Relaxed structures from a DFT study of Be on In's site at the In core of the 90° Shockley partial in InP (F-43m)

They can include metastable forms and reference structures, such as a clean host or a free molecule. Learned potentials proposed many of the starting structures, and made any amorphous part.

The defect in the dipole's cell (BeIn287P288, charge +3), relaxed in r2SCAN:
576
Lattice="20.4103 -20.5032 0.021 22.9027 20.5032 -0.0398 0 0 16.707" pbc="T T T"
In 23.611 -16.654 0.027
P 16.281 -14.097 0.013
P 23.507 -14.098 0.012
In 18.699 -13.241 0.01
P 11.416 -10.68 0.025
In 8.958 -6.379 0.021
In 30.706 -6.428 0.013
P 30.786 -3.864 -0.001
P 37.7 -3.929 -0.005
P 8.872 -3.808 0.028
In 3.966 -2.988 0.019
In 1.127 0.427 0.017
P 36.883 2.931 -0.007
P 7.934 2.982 -0.004
In 39.297 3.846 -0.024
P 17.409 6.396 -0.013
P 24.595 6.421 -0.017
P 31.879 6.353 0.036
In 34.305 7.236 -0.006
In 19.811 7.258 -0.019
In 27.019 7.264 -0.007
P 12.654 9.79 -0.019
P 19.83 9.81 -0.006
P 27.054 9.826 -0.009
In 15.046 10.636 0.023
In 22.228 10.683 -0.016
In 29.474 10.678 0.008
P 22.182 13.241 -0.018
P 29.448 13.247 -0.01
In 17.398 14.028 -0.01
In 24.586 14.096 -0.02
P 24.461 16.655 -0.033
In 19.647 17.493 -0.031
P 3.565 -0.446 0.094
In 8.269 0.423 0.083
In 31.865 3.773 0.107
P 15.01 13.178 0.08
In 33.19 -3.087 0.282
P 33.939 -0.617 0.898
P 36.012 -0.631 1.741
P 15.656 -0.316 1.786
In 11.552 0.658 1.924
In 12.669 -6.335 2.041
P 12.75 -3.742 1.956
In 15.245 -2.876 1.975
P 30.043 -0.498 1.994
P 22.948 -0.436 2.021
In 18.141 0.432 2.002
In 25.391 0.448 1.97
In 40.868 0.445 2.048
P 18.481 2.974 2.047
P 25.701 2.993 2.048
In 13.852 3.864 2.009
P 13.846 6.404 2.048
In 9.043 7.315 2.033
P 17.632 -17.511 2.095
In 20.038 -16.648 2.105
P 19.912 -14.094 2.098
P 27.079 -14.059 2.079
In 15.029 -13.279 2.102
In 22.314 -13.24 2.099
P 15.036 -10.696 2.097
P 22.284 -10.684 2.086
P 29.445 -10.657 2.075
In 31.859 -9.89 2.079
In 10.212 -9.786 2.117
In 17.462 -9.836 2.091
In 24.68 -9.817 2.087
P 31.848 -7.358 2.084
P 17.521 -7.264 2.082
P 24.719 -7.263 2.076
P 10.229 -7.193 2.106
In 19.95 -6.418 2.076
In 27.117 -6.412 2.077
P 20.103 -3.856 2.068
P 27.224 -3.856 2.062
P 5.232 -3.821 2.116
In 36.519 -3.143 2.098
In 22.529 -2.977 2.059
In 29.624 -3.039 2.083
In 7.648 -2.932 2.149
P 4.397 2.973 2.087
P 11.405 3.146 2.059
In 35.546 3.711 2.079
In 28.161 3.822 2.063
In 6.746 3.903 2.057
In 20.888 3.854 2.052
P 35.507 6.309 2.07
P 20.994 6.406 2.069
P 28.238 6.388 2.076
In 30.674 7.228 2.129
In 16.238 7.259 2.072
In 23.401 7.28 2.07
P 16.243 9.798 2.102
P 23.433 9.837 2.074
P 30.702 9.812 2.096
In 18.636 10.659 2.081
In 25.846 10.694 2.077
P 18.588 13.209 2.086
P 25.815 13.256 2.071
In 20.975 14.084 2.072
In 28.229 14.117 2.08
P 20.847 16.64 2.058
In 23.233 17.509 2.055
P 22.872 20.058 2.066
In 34.229 -6.535 2.214
In 4.812 0.433 2.155
P 33.032 2.88 2.245
P 7.294 -0.38 2.286
P 34.17 -4 2.404
In 32.35 0.412 2.642
P 12.372 -0.481 4.016
In 28.824 0.426 4.029
In 37.095 0.424 3.992
In 14.752 0.484 4.026
In 16.303 -6.358 4.142
P 16.408 -3.772 4.106
In 11.604 -2.975 4.109
In 18.894 -2.988 4.139
In 26.091 -2.983 4.149
P 19.314 -0.446 4.093
P 26.433 -0.437 4.115
P 39.58 -0.439 4.063
In 21.769 0.441 4.106
P 14.951 3.012 4.129
P 22.063 2.988 4.138
P 36.854 2.966 4.149
In 39.294 3.833 4.135
In 17.353 3.866 4.135
In 24.494 3.857 4.136
P 10.247 6.537 4.129
In 12.664 7.283 4.13
P 24.452 16.651 4.147
In 19.646 17.525 4.134
P 21.237 -17.522 4.192
In 23.629 -16.659 4.199
P 16.277 -14.109 4.184
P 23.507 -14.107 4.188
In 18.695 -13.249 4.185
In 25.893 -13.242 4.183
P 11.42 -10.689 4.197
P 18.675 -10.686 4.177
P 25.853 -10.694 4.174
In 28.243 -9.855 4.167
In 13.833 -9.787 4.176
In 21.089 -9.834 4.175
P 21.139 -7.274 4.164
P 28.248 -7.319 4.166
P 13.861 -7.194 4.158
In 30.663 -6.59 4.178
In 23.545 -6.405 4.163
In 9.022 -6.28 4.198
P 30.642 -4.069 4.156
P 37.711 -3.904 4.199
P 23.685 -3.848 4.15
P 9.051 -3.663 4.209
In 3.95 -2.992 4.195
P 3.597 -0.443 4.215
In 1.171 0.433 4.172
P 29.351 2.944 4.175
P 7.875 3.097 4.171
In 10.217 4.025 4.169
P 31.876 6.345 4.241
P 17.413 6.409 4.162
P 24.604 6.417 4.152
In 34.308 7.223 4.165
In 19.814 7.266 4.156
In 27.029 7.274 4.159
P 12.651 9.817 4.154
P 19.832 9.814 4.167
P 27.073 9.843 4.161
In 15.055 10.621 4.197
In 22.23 10.684 4.163
In 29.496 10.715 4.175
P 22.182 13.239 4.16
P 29.503 13.3 4.163
In 17.4 14.045 4.18
In 24.584 14.094 4.158
In 31.849 3.765 4.329
P 15.032 13.155 4.255
In 8.359 0.59 4.442
In 32.928 -3.123 4.483
P 32.25 -0.635 5.121
In 10.864 0.665 5.72
P 30.169 -0.635 5.939
P 36.131 -0.504 6.136
P 17.515 -7.235 6.23
In 19.948 -6.408 6.245
P 27.188 -3.891 6.249
P 20.092 -3.846 6.224
In 29.586 -3.13 6.231
In 22.523 -2.975 6.234
P 15.76 -0.459 6.179
P 22.9 -0.43 6.217
In 18.233 0.434 6.206
In 40.835 0.432 6.153
In 25.327 0.461 6.221
P 18.479 2.982 6.236
P 25.673 3.002 6.236
P 11.419 3.102 6.199
In 28.121 3.85 6.233
In 13.787 3.931 6.168
In 20.9 3.854 6.232
P 20.996 6.407 6.244
P 13.838 6.455 6.228
In 9.051 7.318 6.235
In 16.242 7.273 6.248
In 23.406 7.272 6.241
P 23.433 9.829 6.249
P 25.807 13.241 6.245
In 20.98 14.098 6.245
In 28.22 14.094 6.247
P 20.845 16.655 6.226
In 23.233 17.522 6.233
P 22.875 20.073 6.208
P 17.609 -17.52 6.267
In 20.024 -16.661 6.277
P 19.902 -14.103 6.276
P 27.084 -14.058 6.286
In 15.072 -13.232 6.273
In 22.307 -13.25 6.276
P 15.052 -10.661 6.261
P 22.277 -10.692 6.266
P 29.449 -10.653 6.261
In 31.862 -9.878 6.272
In 10.213 -9.792 6.285
In 17.473 -9.807 6.256
In 24.673 -9.828 6.26
P 24.707 -7.275 6.254
P 31.852 -7.341 6.287
P 10.227 -7.198 6.285
In 27.107 -6.442 6.257
In 12.664 -6.34 6.272
P 5.212 -3.851 6.275
P 12.731 -3.74 6.289
In 36.513 -3.051 6.271
In 7.62 -2.956 6.283
In 15.24 -3.005 6.254
In 4.677 0.432 6.345
P 4.39 2.981 6.278
In 35.641 3.836 6.279
In 6.745 3.902 6.279
P 28.224 6.409 6.256
P 35.557 6.398 6.255
In 30.658 7.254 6.305
P 16.246 9.81 6.287
P 30.696 9.83 6.271
In 18.643 10.659 6.255
In 25.846 10.68 6.25
P 18.6 13.205 6.26
In 34.242 -6.526 6.358
P 7.075 -0.446 6.397
P 33.219 2.935 6.427
P 34.195 -3.985 6.477
In 33.848 0.459 6.816
P 10.84 -0.375 8.165
P 26.619 -0.428 8.236
In 29.118 0.434 8.178
In 37.371 0.4 8.17
In 28.272 -9.799 8.346
P 21.132 -7.261 8.339
P 28.304 -7.251 8.347
P 13.89 -7.242 8.338
In 16.33 -6.414 8.34
In 23.543 -6.398 8.34
P 37.701 -3.927 8.349
P 16.472 -3.844 8.326
P 23.686 -3.835 8.326
In 18.929 -3.002 8.324
In 26.096 -2.957 8.328
In 11.303 -2.933 8.311
P 19.333 -0.457 8.311
P 39.763 -0.453 8.287
In 21.756 0.443 8.311
In 15.081 0.679 8.287
P 36.883 2.932 8.346
P 7.935 2.986 8.349
P 22.063 2.988 8.324
P 29.382 2.973 8.301
P 14.919 3.15 8.317
In 39.297 3.848 8.329
In 17.376 3.912 8.325
In 24.489 3.869 8.326
In 10.252 3.957 8.281
P 17.422 6.442 8.341
P 24.595 6.422 8.337
P 10.251 6.482 8.315
In 34.304 7.235 8.348
In 12.653 7.277 8.322
In 19.83 7.282 8.335
In 27.02 7.266 8.347
P 12.654 9.805 8.335
P 19.837 9.828 8.347
P 27.055 9.828 8.345
In 22.237 10.692 8.338
P 22.186 13.249 8.335
P 29.451 13.25 8.344
In 17.399 14.031 8.343
In 24.591 14.101 8.333
P 24.466 16.659 8.32
In 19.648 17.495 8.322
P 21.227 -17.522 8.368
In 23.617 -16.653 8.38
P 16.281 -14.094 8.366
P 23.512 -14.097 8.365
In 18.697 -13.233 8.364
In 25.887 -13.195 8.358
P 11.414 -10.681 8.379
P 18.668 -10.666 8.353
P 25.875 -10.649 8.35
In 13.839 -9.82 8.357
In 21.086 -9.824 8.351
In 8.962 -6.376 8.375
In 30.71 -6.435 8.367
P 30.788 -3.87 8.353
P 8.881 -3.802 8.382
In 3.971 -2.986 8.373
P 3.569 -0.444 8.448
In 1.13 0.429 8.37
In 8.296 0.432 8.439
P 31.878 6.352 8.39
In 15.049 10.641 8.377
In 29.475 10.68 8.362
P 15.012 13.182 8.434
In 31.863 3.772 8.46
In 33.191 -3.088 8.635
P 33.939 -0.618 9.251
P 36.011 -0.63 10.094
P 12.732 -3.758 10.327
P 30.043 -0.5 10.345
In 25.382 0.448 10.326
In 11.537 0.661 10.337
P 17.633 -17.509 10.448
P 19.913 -14.092 10.449
P 27.082 -14.057 10.433
P 22.284 -10.682 10.437
P 29.447 -10.656 10.43
In 31.864 -9.895 10.444
In 17.459 -9.825 10.448
In 24.681 -9.817 10.439
P 31.851 -7.362 10.441
P 24.719 -7.263 10.427
P 17.51 -7.249 10.449
In 12.662 -6.351 10.401
In 19.944 -6.415 10.431
In 27.118 -6.413 10.429
P 20.093 -3.85 10.424
P 27.224 -3.857 10.413
In 15.235 -2.991 10.39
In 22.523 -2.975 10.414
In 29.624 -3.042 10.434
P 15.741 -0.441 10.425
P 22.934 -0.433 10.384
In 18.215 0.436 10.405
In 40.868 0.447 10.401
P 4.402 2.975 10.441
P 18.479 2.982 10.41
P 25.698 2.993 10.402
P 11.374 3.15 10.425
In 35.546 3.711 10.432
In 28.159 3.821 10.417
In 6.75 3.907 10.416
In 20.896 3.858 10.411
P 35.507 6.31 10.424
P 20.995 6.41 10.425
P 28.236 6.387 10.429
P 13.832 6.465 10.426
In 9.046 7.318 10.394
In 16.243 7.271 10.439
In 23.403 7.282 10.426
P 23.435 9.839 10.429
In 18.639 10.666 10.438
In 25.848 10.695 10.432
P 18.59 13.215 10.441
P 25.817 13.259 10.425
In 20.977 14.087 10.426
In 28.232 14.119 10.434
P 20.848 16.642 10.411
In 23.234 17.51 10.408
P 22.872 20.058 10.417
In 20.039 -16.646 10.457
In 15.029 -13.276 10.456
In 22.316 -13.239 10.451
P 15.035 -10.693 10.452
In 10.209 -9.791 10.472
P 10.223 -7.198 10.463
P 5.237 -3.818 10.47
In 36.52 -3.142 10.452
In 7.653 -2.928 10.504
In 4.822 0.436 10.506
In 13.784 3.945 10.463
In 30.672 7.226 10.483
P 16.244 9.808 10.459
P 30.7 9.81 10.45
In 34.231 -6.535 10.57
P 7.308 -0.375 10.636
P 33.031 2.88 10.598
P 34.171 -4.001 10.758
In 32.349 0.412 10.993
In 37.095 0.424 12.345
P 12.375 -0.49 12.407
P 39.58 -0.439 12.415
In 28.825 0.425 12.38
P 21.237 -17.522 12.543
P 16.277 -14.109 12.537
P 23.507 -14.107 12.54
In 18.695 -13.249 12.536
In 25.893 -13.241 12.537
P 18.675 -10.686 12.528
P 25.853 -10.694 12.527
In 28.243 -9.854 12.522
In 13.834 -9.787 12.533
In 21.089 -9.834 12.526
P 21.139 -7.274 12.515
P 28.248 -7.318 12.519
P 13.862 -7.194 12.519
In 30.663 -6.59 12.533
In 16.303 -6.356 12.531
In 23.545 -6.405 12.514
P 30.642 -4.069 12.509
P 16.408 -3.769 12.535
P 23.684 -3.849 12.501
In 3.949 -2.992 12.548
In 11.602 -2.982 12.493
In 18.894 -2.987 12.504
In 26.091 -2.983 12.5
P 19.31 -0.445 12.512
P 26.433 -0.437 12.466
In 1.17 0.433 12.522
In 21.766 0.441 12.484
P 29.351 2.943 12.527
P 14.947 3.01 12.495
P 22.063 2.987 12.498
P 36.854 2.966 12.502
P 7.87 3.101 12.531
In 39.294 3.833 12.488
In 17.35 3.864 12.511
In 24.493 3.857 12.492
P 17.411 6.407 12.522
P 24.604 6.417 12.508
P 10.245 6.543 12.493
In 34.308 7.223 12.519
In 12.664 7.281 12.537
In 19.813 7.265 12.514
In 27.029 7.274 12.513
P 12.651 9.816 12.527
P 19.831 9.813 12.521
P 27.073 9.843 12.516
In 22.229 10.683 12.518
In 29.496 10.714 12.53
P 22.182 13.239 12.514
P 29.503 13.299 12.518
In 17.4 14.045 12.536
In 24.584 14.094 12.511
P 24.452 16.651 12.5
In 19.646 17.525 12.487
In 23.629 -16.659 12.552
P 11.42 -10.689 12.552
In 9.021 -6.281 12.558
P 37.711 -3.905 12.553
P 9.049 -3.664 12.568
P 3.596 -0.442 12.56
In 14.741 0.483 12.607
In 10.21 4.032 12.551
P 31.876 6.345 12.595
In 15.055 10.621 12.558
P 15.032 13.155 12.611
In 31.849 3.765 12.682
In 32.928 -3.123 12.836
In 8.367 0.594 12.797
P 32.251 -0.635 13.473
In 10.857 0.663 14.1
P 30.17 -0.634 14.291
P 36.132 -0.504 14.49
In 40.836 0.43 14.506
P 17.608 -17.521 14.62
In 20.023 -16.663 14.628
P 19.902 -14.105 14.627
P 27.079 -14.058 14.642
In 22.307 -13.251 14.628
In 15.072 -13.234 14.627
P 15.054 -10.664 14.616
P 22.277 -10.694 14.618
P 29.446 -10.651 14.618
In 31.858 -9.874 14.637
In 10.215 -9.788 14.64
In 17.476 -9.817 14.612
In 24.672 -9.828 14.612
P 24.707 -7.276 14.605
P 31.85 -7.338 14.644
P 10.235 -7.193 14.641
P 17.526 -7.249 14.596
In 19.954 -6.411 14.6
In 27.107 -6.442 14.609
In 12.672 -6.326 14.632
P 5.207 -3.853 14.628
P 20.102 -3.851 14.581
P 27.189 -3.891 14.601
In 29.585 -3.127 14.583
In 36.513 -3.051 14.625
In 7.613 -2.954 14.638
In 22.528 -2.978 14.588
P 22.914 -0.434 14.579
In 18.146 0.427 14.61
In 25.336 0.461 14.576
P 4.383 2.98 14.633
P 18.48 2.971 14.597
P 25.675 3.002 14.59
P 11.432 3.096 14.557
In 13.844 3.835 14.623
In 20.89 3.849 14.591
In 35.641 3.836 14.632
In 6.738 3.901 14.639
In 28.122 3.85 14.587
P 13.848 6.385 14.606
P 20.993 6.402 14.599
P 28.226 6.41 14.609
P 35.557 6.397 14.609
In 9.045 7.319 14.597
In 16.232 7.257 14.616
In 23.402 7.27 14.597
P 16.243 9.796 14.643
P 23.431 9.827 14.603
P 30.698 9.831 14.625
In 18.639 10.651 14.612
In 25.844 10.678 14.604
P 18.598 13.199 14.614
P 25.805 13.239 14.598
In 20.977 14.094 14.599
In 28.217 14.093 14.601
P 20.844 16.652 14.579
In 23.231 17.521 14.585
P 22.876 20.072 14.559
In 34.24 -6.525 14.713
P 12.753 -3.727 14.659
In 15.253 -2.88 14.668
P 7.06 -0.446 14.739
In 4.668 0.429 14.694
In 30.66 7.255 14.658
P 34.194 -3.984 14.832
P 15.66 -0.321 14.828
P 33.219 2.935 14.78
In 33.848 0.46 15.169
P 10.776 -0.397 16.507
In 29.124 0.434 16.531
In 37.372 0.399 16.524
P 39.764 -0.454 16.641
P 26.628 -0.429 16.588
In 10.256 3.946 16.635
P 21.223 -17.524 16.722
In 25.883 -13.195 16.713
P 18.673 -10.677 16.706
P 25.871 -10.649 16.704
In 13.841 -9.819 16.711
In 21.088 -9.829 16.705
In 28.267 -9.796 16.701
P 21.139 -7.267 16.693
P 13.896 -7.242 16.692
P 28.301 -7.249 16.701
In 16.333 -6.409 16.693
In 23.547 -6.401 16.694
P 16.49 -3.848 16.679
P 23.693 -3.839 16.679
In 18.938 -2.996 16.679
In 26.1 -2.957 16.681
In 11.294 -2.941 16.66
P 19.346 -0.459 16.664
In 21.756 0.442 16.663
Be 15.231 0.713 16.657
P 14.964 2.825 16.671
P 22.066 2.987 16.677
P 29.384 2.974 16.654
In 17.309 3.854 16.676
In 24.488 3.868 16.679
P 10.251 6.474 16.668
In 12.66 7.258 16.675
